Relaxed surfaces of Pb4Bi3 (P63/m)

Miller indices refer to the conventional cell with roughly a = 9.3 Å, c = 5.8 Å. A slab's termination, or an adsorbate's site, needn't be the most stable one. Unless it was free, the lattice is the bulk crystal's, which may come from another functional.

A (10-10) slab (12 Bi and 16 Pb atoms), relaxed in r2SCAN+rVV10:
28
Lattice="5.8079 0 0 0 9.2418 0 0 0 29.5871" pbc="T T F"
Pb 1.452 7.156 7.387
Bi 4.356 5.444 7.705
Pb 1.452 1.408 8.601
Pb 4.356 8.624 8.774
Bi 4.356 2.703 9.463
Pb 1.452 4.696 9.565
Bi 1.452 7.986 10.393
Bi 4.356 5.886 10.82
Bi 1.452 1.907 11.908
Pb 4.356 9.123 12.279
Pb 1.452 5.173 12.892
Pb 4.356 3.158 12.967
Bi 1.452 8.438 14.097
Pb 4.356 6.476 14.255
Pb 1.452 2.766 15.332
Bi 4.356 0.804 15.49
Pb 1.452 6.084 16.62
Pb 4.356 4.069 16.695
Pb 1.452 0.118 17.309
Bi 4.356 7.334 17.679
Bi 1.452 3.355 18.767
Bi 4.356 1.255 19.194
Pb 4.356 4.546 20.022
Bi 1.452 6.539 20.124
Pb 1.452 0.618 20.813
Pb 4.356 7.834 20.987
Bi 1.452 3.798 21.882
Pb 4.356 2.085 22.2

A (10-10) slab (12 Bi and 16 Pb atoms), relaxed in r2SCAN+rVV10 with the first 12 atoms held:
28
Lattice="5.8079 0 0 0 9.2418 0 0 0 29.9451" pbc="T T F"
Bi 4.356 0.768 11.779
Pb 1.452 6.014 12.504
Pb 4.356 3.99 12.944
Pb 1.452 0 13.639
Bi 4.356 7.247 13.903
Bi 1.452 3.395 14.711
Bi 4.356 1.226 15.234
Bi 1.452 6.615 16.042
Pb 4.356 4.621 16.306
Pb 1.452 0.631 17.001
Pb 4.356 7.849 17.441
Bi 1.452 3.853 18.166
Bi 4.356 5.912 7.467
Bi 1.452 2.094 8.169
Pb 4.356 8.99 8.423
Pb 1.452 5.415 8.85
Pb 4.356 3.212 9.312
Bi 1.452 8.687 10.061
Pb 4.356 6.471 10.591
Pb 1.452 2.624 11.297
Pb 4.356 1.997 18.648
Pb 1.452 7.391 19.354
Bi 4.356 5.175 19.884
Pb 1.452 1.409 20.633
Pb 4.356 8.448 21.095
Pb 1.452 4.873 21.522
Bi 4.356 2.527 21.776
Bi 1.452 7.951 22.478

A (0001) slab (12 Bi and 16 Pb atoms), relaxed in r2SCAN+rVV10:
28
Lattice="9.2418 0 0 -4.6209 8.0036 0 0 0 23.1719" pbc="T T F"
Pb -0.541 1.946 7.304
Pb 0 5.336 7.255
Pb 3.206 6.562 7.304
Pb -2.665 7.499 7.304
Bi 5.289 0.787 7.387
Bi 2.658 3.03 7.387
Bi 5.916 4.187 7.387
Bi -1.367 3.728 9.881
Bi 2.076 4.955 9.881
Bi -0.708 7.324 9.881
Pb 7.236 0.53 10.089
Pb 1.462 1.472 10.089
Pb 5.165 6.001 10.089
Pb 4.621 2.668 10.363
Pb 0 5.336 12.809
Pb -0.544 2.003 13.082
Pb 3.158 6.531 13.082
Pb -2.615 7.473 13.082
Bi 5.329 0.68 13.291
Bi 2.545 3.048 13.291
Bi 5.988 4.275 13.291
Bi -1.295 3.817 15.785
Bi 1.963 4.973 15.785
Bi -0.668 7.217 15.785
Pb 7.286 0.505 15.868
Pb 1.415 1.441 15.868
Pb 4.621 2.668 15.916
Pb 5.162 6.058 15.868

A (11-20) slab (18 Bi and 24 Pb atoms), relaxed in r2SCAN+rVV10 with the first 14 atoms held:
42
Lattice="5.8079 0 0 0 16.0072 0 0 0 27.6917" pbc="T T F"
Pb 4.356 5.336 11.851
Pb 1.452 10.671 11.851
Pb 4.356 1.973 12.482
Bi 1.452 7.195 12.619
Bi 1.452 3.741 13.077
Pb 4.356 14.474 13.244
Bi 4.356 10.936 13.845
Pb 1.452 0.44 13.875
Pb 4.356 7.564 14.448
Bi 1.452 13.075 14.477
Pb 1.452 9.536 15.079
Bi 4.356 4.263 15.246
Bi 4.356 0.809 15.704
Pb 1.452 6.031 15.841
Pb 4.356 13.198 7.223
Pb 1.452 2.577 7.699
Pb 4.356 9.948 7.939
Bi 1.452 15.232 7.931
Bi 1.452 11.727 8.355
Pb 4.356 6.361 8.725
Bi 4.356 2.932 9.248
Pb 1.452 8.392 9.274
Pb 4.356 15.515 9.548
Bi 1.452 5.039 9.856
Bi 4.356 12.304 10.264
Pb 1.452 1.405 10.594
Bi 4.356 8.74 10.931
Pb 1.452 13.98 10.961
Pb 1.452 2.703 16.302
Pb 4.356 13.504 16.354
Pb 4.356 10.159 17.293
Bi 1.452 11.678 17.608
Bi 1.452 15.425 17.657
Pb 4.356 6.933 17.965
Bi 4.356 3.454 18.386
Pb 4.356 0.189 18.867
Bi 1.452 5.898 19
Pb 1.452 2.182 19.417
Pb 1.452 8.981 19.413
Bi 4.356 12.131 19.865
Pb 1.452 13.49 20.17
Bi 4.356 9.223 20.666

A (14-50) slab (36 Bi and 48 Pb atoms), relaxed in r2SCAN+rVV10 with the first 28 atoms held:
84
Lattice="5.8079 0 0 0 42.3511 0 0 0 23.4273" pbc="T T F"
Bi 4.356 11.1 10.723
Bi 1.452 7.164 10.789
Pb 1.452 13.109 10.84
Pb 4.356 29.296 10.791
Bi 1.452 31.162 10.774
Pb 4.356 35.223 10.818
Pb 1.452 37.293 10.769
Pb 4.356 41.343 10.84
Bi 4.356 4.936 10.892
Pb 4.356 17.158 10.912
Pb 1.452 19.229 10.862
Bi 4.356 23.29 10.906
Pb 1.452 25.155 10.89
Bi 1.452 1 10.958
Pb 1.452 4.018 12.515
Bi 1.452 16.24 12.535
Bi 4.356 20.176 12.47
Pb 4.356 38.372 12.537
Bi 1.452 40.237 12.521
Pb 4.356 1.947 12.565
Pb 4.356 8.067 12.587
Bi 4.356 14.011 12.638
Pb 1.452 22.184 12.587
Pb 1.452 28.304 12.609
Pb 1.452 34.23 12.636
Bi 1.452 10.075 12.704
Pb 4.356 26.233 12.658
Bi 4.356 32.365 12.653
Pb 1.452 37.613 7.333
Pb 1.452 1.083 7.409
Pb 4.356 11.005 7.406
Bi 1.452 13.045 7.442
Pb 4.356 41.274 7.447
Pb 1.452 18.951 7.523
Bi 4.356 35.355 7.495
Pb 1.452 7.02 7.641
Pb 4.356 17.153 7.571
Bi 4.356 29.209 7.6
Bi 4.356 5.036 7.719
Pb 4.356 23.184 7.708
Bi 1.452 25.234 7.723
Bi 1.452 31.507 7.669
Bi 4.356 1.844 8.804
Bi 4.356 13.833 8.843
Bi 1.452 21.987 8.837
Bi 1.452 34.652 8.76
Bi 1.452 40.628 8.845
Pb 1.452 28.338 8.86
Pb 4.356 32.159 8.948
Bi 4.356 38.104 8.888
Pb 1.452 10.203 8.973
Pb 1.452 16.025 9.043
Pb 4.356 20.106 9.043
Pb 4.356 26.186 9.05
Pb 4.356 8.04 9.147
Pb 1.452 4.032 9.157
Pb 1.452 13.136 14.28
Pb 4.356 17.143 14.271
Pb 1.452 1.069 14.384
Pb 4.356 5.151 14.385
Pb 1.452 37.341 14.377
Pb 4.356 10.973 14.455
Bi 1.452 25.422 14.539
Pb 1.452 31.367 14.479
Bi 1.452 7.342 14.585
Bi 1.452 19.332 14.623
Bi 4.356 22.899 14.582
Pb 4.356 35.189 14.567
Bi 4.356 41.54 14.59
Bi 4.356 28.874 14.667
Bi 1.452 16.14 15.708
Bi 4.356 38.293 15.704
Pb 1.452 40.342 15.72
Pb 4.356 14.156 15.786
Bi 4.356 32.02 15.759
Bi 1.452 34.318 15.827
Pb 4.356 2.224 15.904
Pb 1.452 4.023 15.856
Bi 1.452 28.171 15.932
Bi 4.356 8.13 15.985
Pb 1.452 10.17 16.022
Pb 4.356 20.092 16.019
Pb 1.452 22.253 15.981
Pb 4.356 25.913 16.095

A (12-30) slab (24 Bi and 32 Pb atoms), relaxed in r2SCAN+rVV10 with the first 21 atoms held:
56
Lattice="5.8079 0 0 0 24.4514 0 0 0 26.448" pbc="T T F"
Pb 1.452 2.561 11.039
Pb 4.356 15.719 11.151
Bi 1.452 17.69 11.554
Bi 4.356 6.574 11.662
Pb 1.452 8.423 11.913
Bi 4.356 21.595 12.051
Bi 1.452 23.815 12.268
Pb 4.356 12.536 12.406
Bi 1.452 14.384 12.657
Bi 4.356 3.269 12.765
Pb 1.452 5.24 13.168
Pb 4.356 18.397 13.28
Pb 1.452 20.454 13.527
Pb 4.356 9.237 13.817
Pb 1.452 11.294 14.064
Pb 4.356 0 14.176
Bi 1.452 1.971 14.579
Bi 4.356 15.307 14.687
Pb 1.452 17.155 14.938
Bi 4.356 5.876 15.076
Bi 1.452 8.096 15.293
Pb 4.356 0.874 7.734
Pb 1.452 2.757 7.822
Pb 4.356 15.938 7.987
Pb 1.452 18.099 8.371
Pb 4.356 6.907 8.46
Bi 1.452 8.843 8.799
Bi 4.356 22.1 8.907
Pb 1.452 24.049 9.036
Bi 4.356 12.792 9.19
Bi 1.452 14.967 9.301
Pb 4.356 3.698 9.428
Bi 1.452 5.624 9.538
Bi 4.356 18.787 9.704
Pb 1.452 20.926 10.175
Pb 4.356 9.647 10.275
Pb 1.452 11.774 10.345
Pb 4.356 0.466 10.919
Pb 4.356 21.226 15.627
Bi 1.452 23.175 15.938
Bi 4.356 11.619 16.249
Pb 1.452 13.979 16.262
Pb 4.356 2.565 16.398
Pb 1.452 4.606 16.585
Pb 4.356 17.873 16.97
Pb 4.356 8.458 17.205
Pb 1.452 19.965 17.191
Bi 1.452 10.719 17.297
Bi 4.356 14.581 17.667
Bi 4.356 23.949 17.697
Pb 1.452 1.42 17.869
Bi 1.452 16.737 18.068
Pb 4.356 5.305 18.192
Bi 1.452 7.395 18.332
Bi 4.356 20.727 18.718
Pb 1.452 22.715 19.058

A (11-21) slab (18 Bi and 24 Pb atoms), relaxed in r2SCAN+rVV10 with the first 16 atoms held:
42
Lattice="10.9152 0 0 -0.8221 10.8842 0 0 0 24.931" pbc="T T F"
Bi 7.097 8.842 10.469
Pb 10.508 0.208 10.846
Pb 9.321 6.128 11.07
Bi 0.989 8.525 11.317
Pb 0.604 3.553 11.564
Pb 3.329 5.844 11.788
Pb 2.852 0.821 12.16
Pb 5.577 3.112 12.384
Bi 4.37 9.025 12.631
Pb 7.775 0.538 12.878
Pb 6.588 6.457 13.102
Bi 9.177 8.707 13.479
Bi 8.67 3.848 13.727
Bi 0.601 6.15 13.838
Bi 0.094 1.29 14.085
Pb 2.683 3.541 14.462
Pb 6.104 2.636 7.575
Bi 9.201 5.154 7.706
Pb 6.719 7.445 7.687
Pb 8.329 0.153 8.101
Pb 0.192 2.336 8.269
Pb 9.836 8.358 8.648
Pb 1.542 10.607 8.856
Bi 1.168 5.518 9.074
Pb 3.721 8.129 9.355
Pb 3.265 2.956 9.52
Bi 5.688 5.135 9.59
Bi 5.477 0.444 9.817
Bi 8.289 3.084 9.837
Pb 1.644 9.573 14.886
Pb 3.73 6.789 15.133
Bi 5.02 1.204 15.228
Pb 6.313 9.215 15.397
Pb 8.526 6.533 15.787
Pb 5.942 4.255 15.88
Bi 8.215 1.499 15.992
Pb -0.069 3.89 16.224
Pb 9.677 9.947 16.392
Bi 2.768 0.811 17.28
Bi 1.262 7.09 17.261
Bi 2.996 4.516 17.49
Bi 3.539 9.142 17.64

A (21-31) slab (24 Bi and 32 Pb atoms), relaxed in r2SCAN+rVV10 with the first 28 atoms held:
56
Lattice="10.9152 0 0 -2.2683 14.6695 0 0 0 23.1436" pbc="T T F"
Bi 1.738 6.501 9.913
Pb -0.842 12.731 9.945
Pb 4.319 0.182 10.021
Pb 7.052 2.24 10.007
Bi 7.224 10.549 10.014
Bi 9.927 4.339 10.093
Pb 4.496 8.477 10.055
Pb 1.06 1.58 10.406
Bi 6.545 5.718 10.368
Pb 1.237 9.875 10.44
Bi 6.98 14.177 10.447
Bi 3.819 3.556 10.548
Pb 9.42 7.817 10.454
Pb 4.13 11.995 10.516
Pb 9.251 2.183 12.628
Bi -1.352 10.623 12.596
Bi 6.402 0.001 12.697
Pb 1.229 4.303 12.704
Pb 3.962 6.361 12.69
Pb 1.406 12.598 12.738
Bi 6.836 8.46 12.776
Bi 6.158 3.629 13.129
Pb 8.885 5.701 13.089
Bi 3.455 9.839 13.05
Pb 6.329 11.938 13.137
Pb -1.853 13.997 13.123
Pb 3.308 1.447 13.199
Bi 0.728 7.677 13.231
Pb 2.357 8.569 7.381
Bi 4.935 2.278 7.514
Pb 5.126 10.756 7.491
Pb 7.905 12.545 7.457
Bi 2.007 0.382 7.574
Pb 7.701 4.338 7.611
Bi -0.406 6.716 7.568
Pb 4.502 5.678 7.826
Bi -0.59 9.995 7.793
Bi 9.63 1.178 7.857
Pb 1.792 3.703 7.945
Pb 1.914 12.029 7.895
Bi 4.685 14.045 7.86
Pb 7.213 7.818 7.951
Pb 0.552 2.149 15.249
Pb 6.168 6.36 15.193
Pb 0.674 10.475 15.199
Bi 8.696 0.133 15.284
Pb 8.879 8.501 15.318
Bi 3.751 13 15.287
Bi 3.057 4.183 15.351
Pb 5.68 9.84 15.533
Bi 2.873 7.462 15.576
Bi 8.446 11.9 15.629
Bi 0.459 13.796 15.569
Pb 5.476 1.633 15.687
Pb 8.255 3.423 15.653
Pb 0.109 5.609 15.762

A (21-30) slab (24 Bi and 32 Pb atoms), relaxed in r2SCAN+rVV10 with the first 28 atoms held:
56
Lattice="5.8079 0 0 0 24.4514 0 0 0 24.7384" pbc="T T F"
Pb 4.356 1.818 10.337
Bi 4.356 8.799 10.255
Pb 4.356 15.669 10.298
Bi 4.356 19.095 10.344
Pb 4.356 5.24 10.352
Pb 4.356 22.683 10.422
Bi 4.356 12.277 10.458
Bi 1.452 3.442 11.255
Pb 1.452 17.487 11.291
Pb 1.452 0.05 11.415
Pb 1.452 10.479 11.361
Pb 1.452 13.901 11.377
Bi 1.452 21.076 11.369
Bi 1.452 6.92 11.458
Bi 4.356 0.066 13.28
Pb 4.356 6.937 13.324
Bi 4.356 10.362 13.369
Pb 4.356 13.95 13.448
Pb 4.356 17.537 13.362
Pb 4.356 20.958 13.378
Bi 4.356 3.544 13.483
Pb 1.452 8.755 14.316
Bi 1.452 19.16 14.28
Pb 1.452 1.747 14.386
Pb 1.452 5.168 14.402
Bi 1.452 12.343 14.394
Pb 1.452 15.768 14.44
Bi 1.452 22.639 14.483
Pb 4.356 10.353 7.419
Pb 4.356 0.075 7.52
Bi 4.356 3.375 7.459
Bi 4.356 17.79 7.547
Bi 4.356 20.995 7.507
Pb 4.356 7.001 7.572
Pb 4.356 13.664 7.619
Pb 1.452 1.354 8.35
Bi 1.452 4.629 8.304
Pb 1.452 19.023 8.338
Pb 1.452 8.589 8.412
Bi 1.452 11.894 8.36
Pb 1.452 22.33 8.353
Bi 1.452 15.58 8.52
Bi 4.356 15.858 16.218
Pb 4.356 22.848 16.327
Bi 4.356 2.357 16.434
Pb 4.356 5.632 16.388
Pb 4.356 9.108 16.385
Pb 4.356 12.415 16.4
Bi 4.356 19.544 16.378
Pb 1.452 17.774 17.12
Pb 1.452 6.911 17.219
Bi 1.452 10.443 17.231
Bi 1.452 13.648 17.192
Pb 1.452 24.437 17.166
Bi 1.452 3.611 17.279
Pb 1.452 21.084 17.32

A (20-21) slab (24 Bi and 32 Pb atoms), relaxed in r2SCAN+rVV10 with the first 20 atoms held:
56
Lattice="9.2418 0 0 4.6209 14.1062 0 0 0 27.2597" pbc="T T F"
Pb 3.99 2.556 11.429
Bi 3.395 5.951 11.621
Pb 4.621 9.247 11.955
Bi 13.094 12.693 12.072
Bi 0.768 1.896 12.388
Pb 9.242 5.342 12.504
Bi 10.468 8.638 12.839
Pb 9.873 12.033 13.031
Pb 6.645 1.187 13.416
Pb 6.014 4.698 13.439
Bi 6.615 11.488 13.821
Bi 7.247 7.883 13.934
Pb 3.228 0.567 14.316
Pb 2.597 4.078 14.339
Pb 3.99 7.339 14.724
Bi 12.637 10.733 14.916
Pb 4.621 14.03 15.251
Bi 8.474 3.37 15.367
Bi 10.01 6.678 15.683
Pb 9.242 10.125 15.8
Bi 6.043 1.71 7.31
Bi 11.638 12.878 7.534
Pb 7.597 5.31 7.74
Pb 7.37 8.769 7.749
Pb 8.494 12.136 8.165
Bi 3.192 1.31 8.499
Bi 4.36 8.097 8.574
Pb 4.343 4.675 8.786
Bi 5.425 11.123 9.096
Pb 9.136 0.422 9.355
Bi 10.056 4.216 9.446
Pb 9.986 7.401 9.677
Bi 7.112 2.994 9.976
Pb 11.235 10.575 10.126
Bi 6.607 6.87 10.333
Pb 10.453 13.943 10.267
Pb 7.907 10.058 10.871
Pb 7.12 13.381 11.105
Pb 5.151 2.877 16.297
Bi 10.601 13.739 16.527
Pb 6.003 9.497 16.733
Pb 6.619 6.04 16.751
Bi 2.047 2.228 17.264
Bi 7.079 12.568 17.394
Pb 3.312 5.412 17.633
Pb 11.891 8.917 17.614
Pb 13.076 12.088 18.035
Bi 7.935 1.696 18.125
Pb 9.296 4.875 18.339
Bi 8.371 8.212 18.688
Bi 9.637 11.284 18.854
Pb 4.442 0.976 19.086
Bi 5.889 3.911 19.223
Pb 5.288 7.738 19.394
Pb 1.228 0.265 19.665
Pb 6.627 10.698 19.997

A (11-22) slab (30 Bi and 40 Pb atoms), relaxed in r2SCAN+rVV10 with the first 26 atoms held:
70
Lattice="10.9152 0 0 0 16.0072 0 0 0 26.418" pbc="T T F"
Bi 8.642 5.071 11.086
Pb 3.209 7.564 11.07
Pb 8.133 1.533 11.406
Bi 2.534 4.263 11.495
Bi 2.146 0.809 11.739
Pb 7.488 14.034 11.812
Pb 6.953 10.671 12.147
Pb 1.496 13.339 12.147
Pb 0.961 9.977 12.483
Bi 6.303 7.195 12.556
Bi 5.915 3.741 12.8
Pb 0.316 6.471 12.889
Pb 5.24 0.44 13.224
Bi 10.722 2.932 13.209
Bi 4.729 13.075 13.545
Pb 10.212 15.567 13.529
Pb 4.22 9.536 13.865
Bi 9.537 12.266 13.954
Bi 9.149 8.812 14.197
Pb 3.575 6.031 14.27
Pb 3.041 2.668 14.606
Pb 8.498 5.336 14.606
Pb 7.964 1.973 14.942
Bi 2.39 15.199 15.015
Bi 2.003 11.744 15.259
Pb 7.319 14.474 15.347
Pb 9.282 13.429 7.304
Pb 3.934 10.97 7.613
Pb 8.871 10.23 7.836
Bi 3.603 7.706 7.93
Pb 8.304 6.189 8.129
Bi 7.645 2.975 8.449
Bi 2.692 3.842 8.414
Bi 1.491 12.996 8.382
Pb 1.965 0.531 8.58
Pb 7.062 15.492 8.67
Pb 1.221 9.634 9.045
Bi 6.593 12.229 9.06
Bi 6.379 8.584 9.203
Pb 0.489 6.193 9.412
Pb 10.678 2.829 9.652
Pb 5.495 5.264 9.709
Bi 10.064 15.363 9.844
Pb 4.916 1.916 9.973
Pb 3.984 14.408 10.175
Bi 9.994 12.002 10.278
Pb 9.312 8.523 10.835
Bi 3.711 11.061 10.807
Pb 1.357 8.488 15.68
Bi 6.592 10.544 15.838
Bi 0.97 4.927 16.139
Pb 5.986 7.29 16.093
Pb 0.24 1.346 16.369
Bi 5.641 3.979 16.685
Pb 10.494 14.029 16.742
Bi 5.331 0.655 16.826
Pb 4.762 13.149 16.978
Pb 9.713 10.741 17.167
Bi 9.326 7.17 17.479
Bi 8.859 3.941 17.605
Pb 3.943 9.776 17.579
Bi 2.796 3.031 17.839
Pb 3.147 6.468 17.974
Pb 8.258 0.443 18.085
Pb 2.567 15.486 18.137
Bi 1.819 12.134 18.337
Bi 7.782 13.301 18.262
Pb 7.12 9.145 18.687
Bi 0.863 8.633 18.792
Pb 6.698 5.857 19.075

A (10-11) slab (18 Bi and 24 Pb atoms), relaxed in r2SCAN+rVV10 with the first 14 atoms held:
42
Lattice="9.2418 0 0 4.6209 9.8889 0 0 0 28.0122" pbc="T T F"
Pb 6.014 0.732 11.931
Pb 4.621 5.516 12.048
Pb 7.218 9.737 12.573
Bi 10.468 4.647 12.678
Bi 13.094 8.726 13.306
Bi 7.247 3.57 13.459
Pb 3.99 2.794 14.023
Pb 9.873 7.784 13.99
Bi 6.615 7.007 14.553
Bi 10.01 1.852 14.706
Bi 3.395 5.93 15.335
Pb 6.645 0.841 15.44
Pb 9.242 5.062 15.965
Pb 7.849 9.845 16.082
Pb 10.652 7.126 7.475
Pb 4.894 2.17 7.572
Pb 7.191 6.342 7.882
Bi 1.673 1.02 8.137
Bi 3.944 5.491 8.6
Bi 7.099 0.081 8.711
Pb 9.891 4.427 9.313
Pb 8.683 9.137 9.333
Bi 5.39 8.317 9.741
Bi 6.769 3.77 9.762
Bi 3.31 2.591 10.268
Pb 11.303 7.258 10.76
Pb 7.791 6.515 11.349
Pb 9.189 1.699 11.435
Pb 4.674 8.878 16.577
Pb 6.072 4.062 16.664
Pb 2.559 3.319 17.252
Bi 10.553 7.987 17.744
Bi 8.473 2.261 18.271
Bi 7.094 6.808 18.251
Pb 5.179 1.44 18.679
Pb 3.972 6.151 18.699
Bi 2.143 0.608 19.301
Bi 9.919 5.087 19.413
Bi 12.19 9.558 19.876
Pb 6.671 4.235 20.13
Pb 8.969 8.408 20.44
Pb 3.21 3.452 20.537

A (21-32) slab (30 Bi and 40 Pb atoms), relaxed in r2SCAN+rVV10 with the first 28 atoms held:
70
Lattice="10.9152 0 0 -4.7345 18.7871 0 0 0 23.6729" pbc="T T F"
Pb 3.329 5.075 10.042
Bi 7.604 13.086 10.017
Pb 5.577 2.279 10.102
Bi 0.989 7.796 10.096
Pb -1.229 10.406 10.128
Pb 3.041 18.445 10.091
Bi 5.265 15.665 10.158
Bi 0.094 0.164 11.42
Pb 6.588 5.423 11.45
Bi 4.37 8.034 11.482
Pb 2.03 10.755 11.536
Pb -0.218 13.55 11.476
Pb -2.417 16.172 11.487
Bi 8.67 2.743 11.561
Bi 0.601 4.98 12.112
Pb 2.507 15.755 12.137
Pb 2.683 2.3 12.223
Pb 6.953 10.338 12.186
Pb 4.755 12.96 12.197
Bi 0.167 18.476 12.191
Bi -1.738 7.559 12.253
Bi -0.728 10.845 13.515
Pb 5.766 16.104 13.545
Pb 5.942 2.648 13.631
Pb 3.694 5.444 13.571
Pb 1.496 8.065 13.582
Bi 3.548 18.714 13.576
Bi -3.067 13.424 13.655
Pb 3.66 2.88 7.365
Pb -0.914 8.235 7.477
Bi 5.741 0.373 7.561
Bi 1.333 5.757 7.603
Pb 7.469 10.977 7.567
Pb 5.329 13.702 7.568
Bi 3.246 16.318 7.665
Pb -0.648 13.084 7.959
Bi 8.45 2.35 8.145
Pb 1.589 10.406 8.091
Bi 5.995 4.97 8.168
Pb 4.029 7.808 8.175
Bi -2.855 15.724 8.199
Pb 5.813 18.555 8.16
Bi 0.339 16.065 9.129
Pb 0.771 2.86 9.237
Bi 7.303 8.222 9.207
Pb 2.85 0.074 9.301
Pb 9.359 5.38 9.286
Bi 4.678 10.905 9.297
Pb 2.465 13.413 9.378
Pb 2.072 13.097 14.295
Pb -0.088 2.343 14.387
Pb 8.5 4.863 14.436
Pb 6.421 7.648 14.372
Bi -0.141 15.605 14.376
Bi 4.197 10.444 14.544
Bi -2.766 18.288 14.466
Bi 3.276 2.753 15.505
Bi 0.821 5.373 15.528
Pb -1.277 7.955 15.512
Bi 7.391 10.786 15.474
Pb 0.507 18.702 15.498
Pb 2.947 16.104 15.582
Pb 5.184 13.426 15.714
Bi 1.291 10.191 16.008
Bi 7.938 1.966 16.069
Bi 3.53 7.35 16.112
Pb -0.793 12.808 16.105
Pb -2.932 15.533 16.106
Pb 5.451 18.275 16.196
Pb 5.612 4.843 16.307

A (12-31) slab (24 Bi and 32 Pb atoms), relaxed in r2SCAN+rVV10 with the first 22 atoms held:
56
Lattice="10.9152 0 0 2.2683 14.6695 0 0 0 24.8797" pbc="T T F"
Pb 5.774 9.057 10.389
Bi 3.184 6.783 10.579
Bi 2.174 3.274 10.846
Pb 10.5 1 11.036
Pb 11.757 12.251 11.164
Bi 7.991 6.685 11.479
Pb 9.033 9.975 11.512
Bi 4.513 0.883 11.824
Pb 5.408 4.301 11.83
Pb 3.041 9.877 12.278
Bi 3.936 13.295 12.284
Pb 10.332 4.203 12.596
Bi 11.373 7.493 12.629
Pb 7.607 1.927 12.943
Pb 8.864 13.178 13.072
Bi 6.275 10.904 13.262
Bi 5.265 7.395 13.529
Pb 2.675 5.121 13.719
Pb 1.664 1.703 13.847
Bi 11.082 10.806 14.162
Pb 12.123 14.096 14.195
Bi 7.604 5.004 14.507
Pb 6.382 10.63 7.304
Bi 7.435 13.688 7.282
Pb 3.354 8.546 7.936
Pb 2.521 4.91 8.084
Pb 9.738 11.538 8.27
Bi 10.94 2.552 8.368
Pb 8.503 8.244 8.537
Bi 12.24 13.721 8.465
Bi 4.838 2.745 8.902
Pb 5.952 5.96 8.895
Pb 2.747 0.149 9.047
Bi 3.808 11.465 9.071
Pb 7.114 0.151 9.604
Pb 10.53 5.832 9.584
Bi 11.57 9.123 9.617
Bi 8.192 3.291 9.674
Pb 6.984 12.327 10.091
Pb 8.679 8.325 14.652
Pb 6.028 14.073 15.039
Bi 3.586 11.726 15.055
Bi 4.713 2.894 15.153
Pb 2.473 8.228 15.237
Pb 10.861 5.785 15.584
Pb 9.794 2.511 15.663
Bi 7.16 0.024 15.995
Pb 5.805 9.282 16.115
Bi 8.404 11.581 16.067
Pb 4.743 5.926 16.491
Bi 1.158 0.447 16.742
Pb 2.094 3.492 16.848
Bi 10.738 9.663 16.962
Pb 11.839 12.741 17.072
Pb 7.071 3.525 17.284
Bi 7.768 6.688 17.271

A (14-52) slab (42 Bi and 56 Pb atoms), relaxed in r2SCAN+rVV10 with the first 42 atoms held:
98
Lattice="14.8438 0 0 1.209 19.3368 0 0 0 23.6412" pbc="T T F"
Bi 10.531 9.646 10.223
Bi 2.982 0.984 10.267
Pb 14.312 1.342 10.324
Bi 11.561 3.558 10.28
Pb 1.952 6.935 10.305
Pb 7.888 11.862 10.343
Pb 4.355 12.352 10.281
Pb 1.69 14.723 10.263
Pb 10.372 17.456 10.324
Pb 8.15 4.074 10.385
Pb 5.485 6.445 10.366
Bi 14.153 9.151 10.424
Bi 13.122 15.239 10.368
Bi 6.857 17.813 10.38
Bi 7.654 0.992 11.72
Pb 5.011 3.208 11.839
Pb 1.478 3.698 11.778
Pb 13.656 6.069 11.759
Pb 7.495 8.801 11.821
Bi 1.314 11.667 11.764
Pb 12.644 12.024 11.821
Bi 9.893 14.24 11.777
Pb 15.128 17.618 11.802
Bi 11.276 0.497 11.921
Bi 10.245 6.585 11.865
Bi 3.981 9.159 11.877
Pb 6.482 14.757 11.882
Pb 3.817 17.128 11.863
Bi 5.986 11.674 13.217
Pb 4.618 0.147 13.317
Bi 13.281 3.013 13.261
Pb 9.767 3.37 13.317
Bi 7.016 5.586 13.273
Pb 12.251 8.963 13.298
Pb 3.343 13.891 13.336
Pb 14.654 14.381 13.275
Pb 11.988 16.751 13.256
Bi 1.104 0.505 13.374
Pb 3.605 6.103 13.379
Pb 0.94 8.474 13.36
Bi 9.608 11.18 13.418
Bi 8.577 17.268 13.361
Pb 15.062 15.106 7.344
Pb 6.253 12.706 7.366
Pb 12.742 2.148 7.54
Pb 6.351 4.943 7.475
Bi 3.035 13.128 7.497
Bi 1.28 1.485 7.624
Pb 9.936 4.16 7.605
Pb 8.842 9.998 7.552
Bi 11.968 15.866 7.62
Bi 3.935 7.114 7.744
Bi 15.001 7.544 7.747
Pb 12.506 9.809 7.701
Bi 8.457 18.193 7.66
Pb 5.217 18.532 7.691
Bi 5.871 9.82 8.648
Bi 13.435 18.418 8.643
Pb 5.966 1.758 8.744
Pb 3.211 4.035 8.666
Bi 14.807 4.453 8.72
Bi 8.448 6.97 8.689
Bi 1.702 17.727 8.7
Pb 9.34 1.096 8.843
Pb 2.141 10.25 8.79
Pb 11.89 6.607 8.852
Pb 10.838 12.685 8.901
Pb 8.225 15.002 8.928
Pb 4.773 15.449 8.899
Bi 14.369 12.282 8.95
Pb 0.522 5.377 14.742
Pb 11.913 5.824 14.713
Pb 9.301 8.14 14.74
Bi 5.77 8.544 14.691
Pb 9.59 0.393 14.798
Pb 8.248 14.219 14.789
Bi 3.593 3.099 14.941
Pb 3.154 10.576 14.852
Bi 5.331 16.372 14.921
Pb 14.173 19.068 14.897
Bi 6.704 2.408 14.999
Bi 14.268 11.005 14.993
Bi 11.691 13.856 14.952
Pb 2.084 16.791 14.975
Pb 14.922 2.294 15.95
Pb 7.633 11.017 15.94
Bi 5.137 13.282 15.894
Bi 1.36 13.712 15.897
Bi 2.806 0.004 16.017
Bi 11.681 2.632 15.981
Bi 8.171 4.96 16.021
Pb 10.203 16.666 16.036
Bi 2.26 7.698 16.145
Pb 11.296 10.828 16.089
Pb 7.397 18.678 16.102
Pb 13.788 15.883 16.166
Pb 5.077 5.72 16.297
Pb 13.885 8.12 16.275
